Relaxed structures from a DFT study of the aqueous cleavage of the Si-Ge bond of SiH-Ge at a corner of a ten-atom cage cut from silicon and capped with H, as on a (111) face, with Si elsewhere (a cluster model of SiGe) by OH⁻; 3 further explicit waters

They can include metastable forms and fragments. Learned potentials proposed many of the starting structures.

The reactants' complex (1 Ge, 23 H, 4 O and 9 Si atoms, charge -1, singlet), relaxed in B3LYP-D4 in a continuum of water:
37
pbc="F F F"
Si -1.851 -3.466 0.447
Si -2.185 -1.519 -0.82
Si -0.681 -1.503 -2.623
Si 1.527 -1.592 -1.836
Si 1.831 -3.519 -0.535
Si 0.343 -3.498 1.28
Si 0.706 -1.591 2.6
Si 0.372 0.361 1.339
Si -1.839 0.35 0.558
Ge 1.942 0.332 -0.47
O -1.625 4.017 1.735
O -0.005 4.287 -0.29
O 2.252 3.897 0.974
O -0.593 2.874 -2.415
H -2.084 -4.671 -0.399
H -2.824 -3.506 1.574
H -3.583 -1.5 -1.342
H -0.876 -0.269 -3.434
H -0.955 -2.674 -3.504
H 2.472 -1.608 -2.99
H 3.235 -3.573 -0.039
H 1.593 -4.739 -1.357
H 0.548 -4.723 2.107
H 2.096 -1.615 3.137
H -0.228 -1.613 3.762
H 0.607 1.548 2.21
H -2.157 1.593 -0.189
H -2.764 0.268 1.725
H 1.848 1.611 -1.326
H 3.375 0.259 0.108
H -1.016 4.124 0.925
H -2.438 3.627 1.384
H 1.375 4.044 0.48
H -0.019 5.218 -0.555
H 2.026 3.295 1.699
H -0.353 3.416 -1.587
H -0.076 2.06 -2.334

The products' complex (1 Ge, 23 H, 4 O and 9 Si atoms, charge -1, singlet), relaxed in B3LYP-D4 in a continuum of water:
37
pbc="F F F"
Si 1.872 -0.721 -1.151
Si -0.259 -1.613 -1.56
Si -0.429 -3.586 -0.301
Si -0.108 -3.212 1.994
Si 1.898 -2.052 2.378
Si 2.045 -0.089 1.102
Si 0.354 1.429 1.733
Si -1.116 1.893 -0.059
Si -1.978 -0.105 -0.983
Ge -1.983 -2.099 2.979
O -0.327 2.726 -1.201
O -1.264 5.048 -2.056
O -0.106 1.773 -3.665
O 2.236 3.321 -0.927
H 2.147 0.435 -2.05
H 2.901 -1.76 -1.447
H -0.363 -1.979 -3.004
H 0.603 -4.558 -0.765
H -1.762 -4.218 -0.515
H -0.01 -4.54 2.67
H 2.011 -1.731 3.83
H 3.033 -2.956 2.034
H 3.39 0.515 1.336
H 1.02 2.693 2.165
H -0.338 0.885 2.936
H -2.282 2.652 0.51
H -2.732 0.216 -2.231
H -2.935 -0.806 -0.081
H -1.749 -1.91 4.494
H -2.241 -0.718 2.358
H -3.255 -2.956 2.795
H -0.925 4.163 -1.729
H -1.835 4.829 -2.806
H 0.696 1.232 -3.66
H -0.184 2.115 -2.727
H 2.708 2.602 -1.37
H 1.267 3.082 -1.026

An intermediate (1 Ge, 23 H, 4 O and 9 Si atoms, charge -1, singlet), relaxed in B3LYP-D4 in a continuum of water:
37
pbc="F F F"
Si 2.641 -0.176 0.329
Si 1.081 0.242 2.025
Si 1.156 2.523 2.579
Si 0.507 3.755 0.697
Si 2.195 3.412 -0.888
Si 2.152 1.155 -1.535
Si 0.077 0.534 -2.454
Si -1.532 -0.223 -0.931
Si -1.056 -0.468 1.347
Ge -1.464 2.634 -0.162
O -1.665 -1.935 -1.352
O -3.3 -3.582 0.138
O -1.045 -5.086 0.945
O 0.494 -3.572 -0.863
H 4.018 0.12 0.82
H 2.622 -1.621 -0.045
H 1.456 -0.572 3.222
H 0.223 2.761 3.72
H 2.526 2.852 3.074
H 0.483 5.209 1.062
H 1.968 4.252 -2.101
H 3.563 3.747 -0.391
H 3.198 0.916 -2.577
H -0.453 1.675 -3.254
H 0.375 -0.547 -3.45
H -2.914 0.231 -1.244
H -1.153 -1.906 1.751
H -2.085 0.244 2.157
H -1.881 3.647 -1.311
H -2.526 3.08 0.93
H -1.903 -2.11 -2.277
H -3.669 -3.043 0.854
H -2.751 -2.953 -0.392
H -1.89 -4.623 0.756
H -0.404 -4.609 0.374
H 1.2 -3.017 -0.498
H -0.247 -2.946 -1.055

An intermediate (1 Ge, 23 H, 4 O and 9 Si atoms, charge -1, singlet), relaxed in B3LYP-D4 in a continuum of water:
37
pbc="F F F"
Si 0.154 -0.402 -2.541
Si -0.818 -1.827 -0.956
Si -3.152 -1.677 -1.158
Si -3.803 0.509 -0.626
Si -2.908 1.852 -2.322
Si -0.565 1.794 -2.157
Si 0.251 2.553 -0.086
Si 0.564 0.945 1.586
Si -0.045 -1.288 1.2
Ge -2.558 1.099 1.372
O 3.434 -0.937 3.362
O 2.275 0.938 1.718
O 4.183 -2.316 1.094
O 3.722 -0.039 -0.367
H 1.644 -0.48 -2.472
H -0.229 -0.831 -3.917
H -0.384 -3.227 -1.254
H -3.767 -2.66 -0.217
H -3.544 -2.113 -2.532
H -5.3 0.585 -0.71
H -3.352 3.27 -2.171
H -3.295 1.436 -3.703
H 0.025 2.673 -3.214
H 1.576 3.185 -0.394
H -0.608 3.669 0.403
H 0.097 1.407 2.923
H -1.036 -1.767 2.205
H 1.161 -2.157 1.403
H -3.388 0.253 2.434
H -3.243 2.506 1.665
H 2.766 -1.449 3.843
H 2.654 0.31 2.382
H 3.162 0.39 0.331
H 4.02 -1.552 0.485
H 3.475 -2.946 0.892
H 3.712 -1.521 2.613
H 3.122 -0.186 -1.114

A reactant or product on its own (1 Ge, 18 H, 1 O and 9 Si atoms, singlet), relaxed in B3LYP-D4 in a continuum of water:
29
pbc="F F F"
O -3.198 1.693 -2.681
Si -1.978 1.099 -1.696
Si -0.034 0.643 -2.946
Si 1.817 0.058 -1.621
Si 1.494 -1.963 -0.47
Si -0.261 -1.848 1.082
Ge -0.357 -3.87 2.359
Si 0.026 -0.012 2.512
Si 0.357 1.998 1.345
Si -1.51 2.604 0.055
Si 2.221 1.765 -0.063
H -3.039 2.531 -3.142
H -2.539 -0.16 -1.151
H -0.308 -0.427 -3.946
H 0.316 1.882 -3.699
H 3.001 -0.085 -2.519
H 2.748 -2.286 0.268
H 1.24 -3.069 -1.435
H -1.54 -1.68 0.341
H -0.563 -5.094 1.442
H -1.515 -3.824 3.379
H 0.964 -4.061 3.133
H -1.152 0.109 3.417
H 1.224 -0.265 3.361
H 0.613 3.09 2.33
H -2.708 2.76 0.928
H -1.229 3.933 -0.561
H 3.425 1.432 0.748
H 2.486 3.048 -0.771
